Relaxed surfaces of Mg2Rh3Sb2 (R3m)

Miller indices refer to the conventional cell with roughly a = 4.4 Å, c = 21.6 Å. A slab's termination, or an adsorbate's site, needn't be the most stable one. Unless it was free, the lattice is the bulk crystal's, which may come from another functional.

A (11-20) slab (8 Mg, 12 Rh and 8 Sb atoms), relaxed in RPBE:
28
Lattice="7.7331 0 0 -2.6103 7.331 0 0 0 21.0793" pbc="T T F"
Mg 5.07 7.32 7.032
Mg 2.622 3.668 7.124
Sb -0.014 5.506 7.115
Sb 5.096 1.9 7.168
Rh 2.585 0.861 7.309
Rh -0.05 2.801 7.326
Rh 5.237 4.551 7.379
Rh 6.53 0.902 9.347
Mg 3.979 0.036 9.422
Sb 1.34 1.871 9.405
Rh 1.132 4.579 9.427
Sb 3.784 5.465 9.387
Rh -1.281 6.435 9.396
Mg 6.283 3.589 9.509
Mg 4.978 7.255 11.57
Rh 2.437 0.913 11.652
Sb 5.089 1.799 11.692
Rh 0.024 2.77 11.683
Mg 2.674 3.701 11.657
Rh 5.225 4.568 11.732
Sb 0.035 5.536 11.674
Rh 6.542 0.886 13.701
Rh 1.28 4.526 13.77
Rh -1.355 6.467 13.753
Sb 3.79 5.566 13.911
Mg 3.927 0.003 13.955
Sb 1.291 1.841 13.965
Mg 6.375 3.655 14.048

A (11-20) slab with H added as an adsorbate (1 H, 8 Mg, 12 Rh and 8 Sb atoms), relaxed in RPBE with the first 14 atoms held:
29
Lattice="7.7331 0 0 -2.6103 7.331 0 0 0 21.0793" pbc="T T F"
Mg 5.07 7.32 5.782
Sb 5.096 1.9 5.918
Mg 2.622 3.668 5.874
Sb -0.014 5.506 5.865
Rh 2.585 0.861 6.059
Rh -0.05 2.801 6.076
Rh 5.237 4.551 6.129
Rh 6.53 0.902 8.097
Sb 3.784 5.465 8.137
Rh -1.281 6.435 8.146
Mg 3.979 0.036 8.172
Sb 1.34 1.871 8.155
Rh 1.132 4.579 8.177
Mg 6.283 3.589 8.259
Mg 4.997 7.245 10.316
Rh 2.436 0.916 10.405
Rh 0.027 2.772 10.419
Mg 2.648 3.721 10.447
Sb 0.004 5.534 10.415
Sb 5.093 1.798 10.451
Rh 5.214 4.566 10.475
Rh 6.576 0.858 12.434
Rh 1.149 4.594 12.609
Rh -1.307 6.425 12.614
Mg 3.945 0.046 12.715
Sb 1.286 1.866 12.717
Sb 3.778 5.556 12.661
Mg 6.325 3.613 12.798
H 0.082 5.751 13.55

A (11-20) slab with H added as an adsorbate (1 H, 8 Mg, 12 Rh and 8 Sb atoms), relaxed in RPBE with the first 14 atoms held:
29
Lattice="7.7331 0 0 -2.6103 7.331 0 0 0 21.0793" pbc="T T F"
Mg 5.07 7.32 5.782
Sb 5.096 1.9 5.918
Mg 2.622 3.668 5.874
Sb -0.014 5.506 5.865
Rh 2.585 0.861 6.059
Rh -0.05 2.801 6.076
Rh 5.237 4.551 6.129
Rh 6.53 0.902 8.097
Sb 3.784 5.465 8.137
Rh -1.281 6.435 8.146
Mg 3.979 0.036 8.172
Sb 1.34 1.871 8.155
Rh 1.132 4.579 8.177
Mg 6.283 3.589 8.259
Mg 4.965 7.262 10.327
Rh 2.465 0.914 10.408
Sb 5.115 1.796 10.4
Rh 0.023 2.75 10.427
Mg 2.674 3.701 10.405
Sb 0.026 5.536 10.427
Rh 5.225 4.554 10.485
Rh 1.27 4.54 12.509
Rh -1.405 6.496 12.481
Rh 6.492 0.917 12.579
Sb 1.286 1.855 12.712
Sb 3.788 5.544 12.668
Mg 1.298 7.33 12.747
Mg 6.358 3.648 12.83
H 5.231 1.606 13.433
